Relaxed structures: amorphous Si69P16B15 oxide

A learned potential made each cell by melting and quenching, and DFT then relaxed it at 0 K.

A cell of the glass, with its volume free (B5O66P5Si23), relaxed in r2SCAN+rVV10:
99
Lattice="11.4134 0 0 0 11.4134 0 0 0 11.4134" pbc="T T T"
Si 10.761 1.105 0.086
O 11.187 5.029 0.085
O 6.441 0.027 0.505
B 0.53 8.726 0.608
O 9.321 0.906 0.837
O 2.77 2.584 0.958
O 1.253 9.855 0.951
O 3.276 6.988 1.102
O 10.72 8.471 1.162
O 0.433 0.912 1.298
Si 6.267 0.496 2.04
Si 0.906 10.969 2.064
Si 8.921 1.713 2.195
O 9.625 3.185 2.161
P 2.423 3.348 2.217
O 0.941 3.646 2.197
O 4.751 1.028 2.329
O 7.317 1.71 2.328
O 3.177 4.671 2.338
Si 2.934 6.329 2.511
Si 10.254 8.964 2.656
O 8.659 9.176 2.739
O 2.27 11.352 2.849
Si 10.895 3.735 2.983
O 1.425 6.583 2.969
O 11.153 10.299 2.96
O 6.522 10.667 3.002
Si 3.47 0.901 3.287
O 2.84 2.444 3.397
O 6.186 8.149 3.39
O 9.578 0.969 3.491
O 10.673 5.225 3.471
O 3.933 6.856 3.645
Si 7.286 9.36 3.583
O 10.658 7.842 3.737
Si 0.113 6.523 3.939
O 11.212 2.701 4.201
Si 4.92 7.913 4.361
O 4.083 9.367 4.581
O 3.976 0.444 4.754
P 10.355 1.499 4.768
O 7.477 9.439 5.159
O 11.172 0.501 5.432
O 0.534 6.383 5.475
O 7.573 0.337 5.553
O 9.275 2.264 5.57
P 4.234 10.563 5.576
O 5.206 7.418 5.851
O 6.673 2.715 5.983
O 2.026 4.348 5.989
B 7.209 10.479 6.077
O 4.21 3.439 6.195
Si 7.904 1.732 6.3
O 5.534 10.578 6.262
O 6.008 5.269 6.418
B 2.933 3.552 6.635
Si 0.878 5.329 6.649
B 5.155 6.296 6.632
O 3.064 10.593 6.575
Si 5.715 3.715 6.777
O 11.041 4.41 7.122
O 8.523 4.141 7.345
O 7.57 10.179 7.408
O 4.204 6.177 7.61
O 2.569 2.845 7.755
O 8.163 1.337 7.851
P 9.656 4.926 7.859
O 1.591 6.094 7.881
O 9.734 6.386 7.94
O 2.778 8.41 7.853
Si 2.592 9.981 8.03
O 9.995 10.871 8.05
O 0.264 1.544 8.251
Si 2.926 6.871 8.31
O 1.086 10.412 8.31
Si 8.437 11.186 8.277
O 5.741 3.407 8.376
Si 11.322 0.019 8.709
Si 1.417 2.515 8.812
O 3.473 10.592 9.232
O 5.734 0.772 9.379
O 9.89 4.279 9.39
O 0.91 3.891 9.526
Si 5.777 2.416 9.613
O 3.187 6.828 9.903
O 8.12 11.119 9.882
O 2.081 1.667 10.021
O 11.075 0.047 10.336
P 11.024 4.08 10.408
Si 6.955 0.611 10.504
O 7.121 2.273 10.576
O 4.476 2.7 10.56
B 3.537 10.442 10.591
O 10.786 2.607 10.935
Si 3.299 1.726 11.043
O 3.566 9.192 11.146
Si 2.806 7.751 11.164
O 1.18 7.884 11.171
O 3.593 0.165 11.395

A cell of the glass, with its volume free (B5O66P5Si23), relaxed in r2SCAN+rVV10:
99
Lattice="11.3545 0 0 0 11.3545 0 0 0 11.3545" pbc="T T T"
O 5.419 0.167 0.049
P 6.182 3.707 0.038
Si 8.807 5.269 0.136
Si 5.38 7.601 0.118
B 4.705 10.365 0.126
Si 2.396 6.742 0.244
O 4.87 4.276 0.292
O 5.359 9.203 0.333
Si 6.842 0.815 0.448
O 8.707 6.878 0.438
O 7.386 4.599 0.487
O 10.235 9.046 0.681
O 6.503 2.376 0.778
O 9.996 4.577 1.013
O 0.946 10.365 1.052
O 5.993 6.994 1.454
O 7.516 0.125 1.714
P 10.997 9.888 1.699
O 2.148 6.555 1.84
O 10.188 11.051 2.162
Si 10.478 4.852 2.552
O 10.205 6.467 2.684
O 0.004 8.946 2.849
Si 8.629 0.07 2.907
O 0.709 4.699 2.934
O 9.283 1.639 2.976
Si 6.19 6.683 3.003
O 6.132 5.089 3.202
O 8.514 9.653 3.152
Si 1.699 5.959 3.285
B 8.757 2.812 3.377
O 7.641 7.336 3.391
O 9.547 3.95 3.493
O 7.411 2.908 3.599
Si 10.806 7.607 3.646
O 5.054 7.322 3.958
O 2.972 5.771 4.249
O 0.822 7.009 4.213
P 8.18 8.569 4.207
Si 6.429 3.944 4.305
O 7.795 0.275 4.369
O 3.347 1.314 4.402
O 5.023 3.201 4.74
O 9.637 8.066 4.659
Si 4.023 6.72 5.059
P 4.199 2.01 5.345
O 7.345 8.899 5.347
O 7.003 4.728 5.612
P 8.14 0.729 5.805
O 3.458 8.03 5.85
O 9.554 0.071 6.036
O 5.323 1.155 6.031
O 8.145 2.153 6.121
O 4.677 5.744 6.164
B 5.775 11.257 6.378
O 4.963 10.197 6.468
O 3.426 2.613 6.586
O 7.127 11.224 6.678
Si 6.011 5.106 6.826
Si 3.988 9.036 7.007
O 9.923 9.238 7.365
Si 10.217 10.811 7.379
O 0.443 11.075 7.372
O 5.687 3.765 7.647
O 2.723 9.763 7.693
O 6.572 6.149 7.889
O 9.57 6.82 8.042
O 7.39 8.529 8.024
O 4.775 8.181 8.145
Si 3.2 2.363 8.192
Si 8.963 8.325 8.258
Si 1.742 10.877 8.308
O 2.438 0.97 8.442
Si 6.214 7.566 8.555
O 9.481 0.069 8.669
O 0.209 5.048 8.745
B 5.599 3.159 8.843
O 2.415 3.653 8.771
O 4.605 2.241 9.017
Si 10.298 5.934 9.18
O 9.816 2.586 9.522
Si 1.311 4.342 9.728
O 9.064 8.755 9.837
O 1.256 10.341 9.766
Si 9.329 1.051 9.914
O 6.492 3.447 9.863
O 9.135 5.085 9.926
O 6.27 7.322 10.155
O 10.842 6.979 10.346
B 10.893 2.349 10.397
O 7.885 0.801 10.556
O 0.613 3.141 10.587
O 1.871 5.473 10.742
O 10.647 1.076 10.949
Si 9.696 7.905 11.03
Si 1.874 9.786 11.146
O 3.929 6.981 11.221
O 1.716 8.187 11.228
O 3.341 10.399 11.33

A cell of the glass, with its volume free (B5O66P5Si23), relaxed in r2SCAN+rVV10:
99
Lattice="11.3636 0 0 0 11.3636 0 0 0 11.3636" pbc="T T T"
O 6.369 5.972 0.035
B 6.353 7.364 0.108
O 3.954 2.902 0.228
Si 8.208 9.334 0.212
B 0.826 7.8 0.653
O 7.258 8.136 0.746
O 6.51 3.293 0.759
O 1.74 4.064 0.987
O 0.866 6.489 0.989
Si 5.095 2.829 1.374
O 8.655 10.331 1.43
O 10.064 2.568 1.509
Si 4.733 11.175 1.495
O 0.941 8.763 1.618
O 3.161 11 1.833
O 5.187 1.309 1.925
Si 1.045 5.19 1.9
O 5.605 10.092 2.346
O 10.933 4.753 2.458
O 4.702 3.819 2.575
P 10.119 3.41 2.688
P 9.124 10.394 2.933
O 1.495 1.353 3.069
O 2.046 5.391 3.143
Si 0.506 9.011 3.141
O 10.262 9.333 3.096
Si 2.42 0.036 3.214
O 8.714 3.915 3.181
O 9.455 0.355 3.42
O 7.916 9.682 3.656
O 1.453 10.192 3.702
Si 6.347 10.107 3.778
O 10.809 2.816 3.978
Si 5.153 3.987 4.122
O 0.668 7.707 4.075
O 6.656 4.559 4.182
O 3.567 0.358 4.328
B 7.992 4.288 4.299
O 6.209 0.23 4.388
Si 0.865 2.114 4.359
Si 2.42 4.793 4.601
O 5.093 2.545 4.822
O 1.917 3.268 4.784
O 4.026 4.933 4.793
O 5.677 9.041 4.799
Si 4.903 0.983 4.987
O 8.619 4.44 5.488
O 0.706 1.047 5.559
O 1.613 5.714 5.647
Si 1.134 7.236 5.557
O 2.439 8.153 5.932
O 11.067 10.007 6.227
Si 5.824 8.997 6.412
O 4.883 0.623 6.589
O 11.278 7.424 6.576
O 8.872 8.522 6.642
O 2.317 10.525 6.551
Si 0.789 11.173 6.582
O 6.656 7.691 6.866
O 6.671 10.305 6.915
Si 8.248 4.724 7.037
B 8.02 7.498 6.951
Si 10.438 8.728 7.025
P 2.787 9.127 7.109
O 4.35 9.108 7.079
O 6.659 4.459 7.298
O 8.519 6.291 7.349
P 6.168 0.34 7.443
O 7.185 1.381 7.452
O 4.316 3.634 7.695
O 9.173 3.769 7.912
O 0.521 0.317 8.06
P 5.482 4.249 8.295
O 2.21 8.792 8.401
O 10.544 8.915 8.601
O 5.566 11.319 8.834
O 5.23 5.701 8.907
O 9.869 1.492 9.236
Si 9.664 3.104 9.298
Si 11.269 0.7 9.494
O 6.066 3.499 9.532
O 11.113 3.761 9.622
O 2.097 3.777 9.84
B 0.915 3.093 9.88
Si 10.865 9.146 10.148
O 0.937 1.751 10.17
Si 6.263 11.276 10.305
O 8.547 3.466 10.407
O 7.407 10.142 10.43
O 11.11 10.732 10.387
Si 4.997 6.15 10.457
O 6.996 1.3 10.592
Si 7.077 2.902 10.671
O 5.219 7.776 10.726
O 0.651 8.175 10.723
O 9.537 8.695 10.971
O 3.685 5.471 11.076
Si 2.883 4.053 11.204
O 5.037 10.963 11.3

A cell of the glass, with its volume free (B4O65P6Si22), relaxed in r2SCAN+rVV10:
97
Lattice="11.0223 0 0 0 11.0223 0 0 0 11.0223" pbc="T T T"
O 0.445 7.2 0.032
Si 10.025 2.122 0.071
Si 7.819 8.528 0.129
O 2.605 3.855 0.216
B 3.848 4.406 0.314
O 3.672 10.997 0.262
O 0.53 2.33 0.564
O 7.203 4.55 0.624
O 9.3 5.851 0.695
O 6.478 9.225 0.783
O 2.724 6.573 0.998
Si 10.761 6.236 1.132
Si 1.359 3.559 1.211
O 8.966 8.626 1.242
O 9.103 2.737 1.266
Si 5.243 2.65 1.447
O 4.49 8.008 1.376
O 4.569 4.121 1.463
O 0.56 4.921 1.46
Si 7.863 3.619 1.782
Si 3.824 0.106 1.851
B 3.64 7.042 1.867
P 5.666 8.818 2.037
O 4.252 1.604 2.192
O 6.648 2.64 2.23
O 10.586 7.074 2.539
O 0.064 9.59 2.523
O 4.995 10.156 2.468
O 2.463 10.674 2.546
Si 9.859 8.52 2.572
O 1.684 3.186 2.787
O 8.332 4.567 3.032
O 6.381 8.105 3.084
O 3.717 6.642 3.152
Si 1.181 10.293 3.403
O 8.965 8.865 3.862
O 10.58 4.4 3.988
Si 1.089 3.867 4.143
O 0.595 0.533 4.156
P 9.077 4.214 4.375
O 1.744 9.168 4.545
O 2.005 5.144 4.557
Si 3.352 5.995 4.563
O 8.675 2.934 4.923
Si 8.009 8.977 5.15
O 6.694 9.958 5.104
O 4.595 5.174 5.158
O 8.818 5.524 5.214
O 1.08 2.792 5.341
O 4.054 9.684 5.321
O 7.434 7.495 5.536
Si 0.593 1.292 5.594
O 3.114 7.339 5.55
P 2.804 8.832 5.595
Si 5.476 10.117 6.126
O 10.191 0.987 6.264
P 8.026 6.289 6.349
O 8.934 9.628 6.302
O 1.716 0.538 6.511
Si 5.3 4.716 6.546
O 5.306 0.633 6.593
O 5.491 3.091 6.583
O 6.77 5.392 6.637
O 2.298 9.104 7.018
Si 9.657 10.776 7.158
O 5.599 9.011 7.297
P 4.995 1.905 7.493
O 9.874 3.974 7.477
O 8.811 6.736 7.477
O 4.314 5.173 7.734
Si 1.509 10.466 7.665
O 3.623 2.004 7.949
O 10.984 10.096 7.851
O 8.691 0.34 8.295
B 5.047 8.658 8.508
O 6.073 1.818 8.616
P 9.877 4.197 8.925
O 4.989 7.36 8.897
O 2.218 10.794 9.048
Si 4.063 6.033 9.076
O 2.539 6.537 9.341
O 4.564 9.672 9.277
O 8.438 4.877 9.361
O 9.64 2.755 9.665
O 10.967 4.857 9.684
Si 8.485 0.074 9.867
O 8.221 9.502 9.949
B 6.181 1.653 9.993
Si 3.213 10.056 10.076
O 7.182 0.863 10.44
O 4.471 5.137 10.356
O 7.389 7.068 10.617
Si 8.07 5.593 10.741
Si 1.999 7.25 10.694
O 2.416 8.798 10.654
O 9.706 0.534 10.843
O 5.357 2.269 10.876

A cell of the glass, with its volume free (B5O64P5Si22), relaxed in r2SCAN+rVV10:
96
Lattice="11.6461 0 0 0 11.6461 0 0 0 11.6461" pbc="T T T"
O 8.205 9.64 0.514
O 1.829 3.661 0.562
O 8.412 6.995 0.698
Si 11.37 7.402 0.742
O 6.366 11.441 0.693
O 1.241 7.966 0.771
O 6.176 2.414 0.873
O 7.529 4.505 0.88
Si 5.389 1.027 1.05
O 11.44 1.941 1.032
O 3.858 7.567 1.106
Si 5.462 7.652 1.065
Si 7.035 10.202 1.472
Si 7.673 5.894 1.641
O 9.104 2.963 1.713
O 5.917 9.064 1.697
Si 7.419 3.032 1.82
Si 2.409 7.459 1.761
Si 2.435 4.309 1.915
O 6.181 6.504 1.954
Si 10.234 1.898 2.12
O 4.032 4.125 2.104
O 2.113 5.891 2.101
O 9.552 0.45 2.337
O 10.859 7.187 2.274
O 4.536 0.773 2.427
B 8.208 0.409 2.694
O 7.427 1.506 2.762
O 7.651 10.783 2.845
O 8.639 5.861 2.968
O 1.679 3.542 3.139
O 6.624 3.865 3.063
O 2.329 8.38 3.108
Si 5.067 3.906 3.363
Si 10.155 6.204 3.352
O 10.964 2.288 3.532
O 11.095 4.901 3.529
B 4.15 1.319 3.589
Si 0.228 3.546 3.845
O 4.572 2.528 4.058
O 3.255 0.697 4.458
O 4.769 5.041 4.496
Si 2.292 7.992 4.658
O 10.122 6.888 4.849
O 3.558 7.008 4.893
O 0.867 7.273 4.936
B 3.701 5.678 4.965
O 0.638 3.432 5.453
O 2.595 4.994 5.527
O 2.483 9.22 5.716
P 11.246 7.22 5.878
Si 3.359 1.158 6
P 1.878 3.86 6.23
O 0.007 11.432 6.287
O 2.821 2.689 6.416
O 4.883 1.087 6.471
O 11.503 5.84 6.622
O 11.004 8.352 6.74
O 2.432 0.241 6.938
P 2.517 8.925 7.277
P 0.998 11.355 7.33
O 1.409 4.357 7.611
O 2.293 7.524 7.623
O 7.026 1.814 7.719
O 3.888 9.519 7.687
Si 5.773 0.789 7.78
B 0.422 5.382 7.783
O 6.145 10.848 7.808
O 8.383 3.97 7.887
O 1.424 9.898 7.857
P 8.19 2.496 8.52
Si 5.265 9.701 8.564
O 0.655 0.476 8.655
O 9.366 1.665 8.676
O 5.985 8.274 8.655
O 0.037 5.686 9.015
O 4.882 1.117 9.085
O 6.925 5.866 9.324
Si 8.013 4.687 9.377
B 1.538 0.656 9.716
O 2.638 11.514 9.745
Si 6.754 7.42 9.8
O 7.548 3.152 9.855
O 8.209 8.1 10.026
O 4.868 10.309 10.021
O 9.347 5.234 10.071
Si 4.169 0.138 10.176
Si 10.93 5.12 10.343
O 1.355 1.604 10.639
O 11.364 3.604 10.611
O 5.87 7.494 11.147
Si 8.823 8.315 11.515
O 4.211 0.879 11.582
Si 0.66 2.708 11.562
O 11.355 5.971 11.632
O 10.437 8.422 11.551

A cell of the glass, with its volume free (B5O66P5Si23), relaxed in r2SCAN+rVV10:
99
Lattice="10.9809 0 0 0 10.9809 0 0 0 10.9809" pbc="T T T"
O 9.11 6.424 0.044
O 7.657 4.466 0.512
Si 1.835 1.076 0.582
O 2.234 2.657 0.633
O 0.557 5.958 0.642
O 4.662 6.962 0.832
Si 9.728 1.063 1.017
O 9.359 2.64 1.021
Si 3.038 4 1.05
O 0.324 0.954 1.119
P 10.215 6.213 1.174
O 4.584 3.532 1.323
Si 5.099 2.002 1.414
O 6.691 1.699 1.517
O 8.124 8.715 1.5
O 2.562 0.168 1.762
Si 8.561 3.836 1.754
O 10.096 7.502 2.042
O 9.623 5.074 2.066
B 6.903 8.97 2.113
O 8.894 0.432 2.262
O 2.433 4.679 2.388
P 4.745 7.29 2.363
O 6.212 7.836 2.447
B 9.011 8.268 2.416
O 6.494 10.21 2.425
Si 7.312 0.629 2.59
O 4.458 1.368 2.771
O 3.71 8.15 2.903
O 4.921 5.87 2.996
O 7.751 3.573 3.071
Si 3.02 0.776 3.232
B 1.543 5.118 3.312
O 1.877 1.922 3.511
O 1.352 6.416 3.656
O 8.754 8.598 3.715
O 7.118 1.217 4.063
O 0.796 4.216 4.077
O 5.611 3.496 4.172
Si 5.24 5.046 4.359
Si 7.127 2.801 4.503
O 3.081 0.101 4.73
Si 1.338 2.84 4.699
B 0.706 6.735 4.829
O 10.337 6.956 4.85
O 8.841 2.993 5.029
O 6.597 5.695 4.971
Si 9.245 8.077 5.169
O 3.949 5.201 5.331
O 0.107 2.135 5.542
O 2.457 3.104 5.814
B 3.4 0.505 6.036
P 9.644 2.241 6.043
O 1.372 6.797 6.011
O 9.809 9.338 5.996
O 8.028 7.528 6.073
O 9.164 0.819 6.245
O 4.629 1.067 6.247
O 6.769 2.619 6.169
Si 7.17 6.201 6.376
Si 3.354 4.264 6.52
Si 5.473 2.214 7.029
O 8.151 5.11 7.037
O 2.501 0.391 7.106
Si 9.201 10.384 7.051
O 4.053 8.194 7.208
O 4.537 3.52 7.299
O 5.881 6.462 7.306
O 9.602 2.916 7.432
O 10.773 5.18 7.389
Si 1.157 6.064 7.432
O 7.671 10.108 7.519
O 2.436 5.081 7.572
Si 9.397 4.51 7.827
P 5.001 7.501 8.064
O 10.174 10.468 8.333
O 5.884 1.74 8.533
O 1.929 9.397 8.645
O 0.927 7.037 8.678
Si 2.62 10.833 8.659
O 6.033 8.414 8.788
Si 7.181 9.511 8.966
O 4.198 10.739 8.971
O 4.367 6.66 9.21
O 9.098 4.524 9.434
Si 5.349 0.67 9.624
O 7.057 6.049 9.616
Si 1.345 8.275 9.624
O 8.524 8.916 9.637
Si 9.826 9.875 9.826
O 6.591 10.658 9.941
O 1.968 0.624 9.985
P 8.119 5.391 10.335
O 0.06 8.958 10.376
Si 3.593 6.609 10.639
O 9.381 0.185 10.684
O 2.469 7.766 10.66
O 3.081 5.097 10.84
O 4.724 1.306 10.969
